Relaxed surfaces of ThCa2BrF5 (R-3m)

Miller indices refer to the conventional cell with roughly a = 3.9 Å, c = 70.9 Å. A slab's termination, or an adsorbate's site, needn't be the most stable one. Unless it was free, the lattice is the bulk crystal's, which may come from another functional.

A (0001) slab (2 Br, 4 Ca, 10 F and 2 Th atoms), relaxed in r2SCAN+rVV10:
18
Lattice="3.8443 0 0 -1.9222 3.3293 0 0 0 36.0672" pbc="T T F"
Br 0 0 7.81
Th 1.922 1.11 9.873
F 0 0 11.082
F 1.922 1.11 12.506
Ca 0 0 13.354
F 0 2.22 14.133
F 0 0 15.699
Ca 0 2.22 16.475
F 1.922 1.11 17.251
F 0 2.22 18.816
Ca 1.922 1.11 19.592
F 0 0 20.368
F 1.922 1.11 21.934
Ca 0 0 22.713
F 0 2.22 23.561
F 0 0 24.985
Th 0 2.22 26.194
Br 0 0 28.257
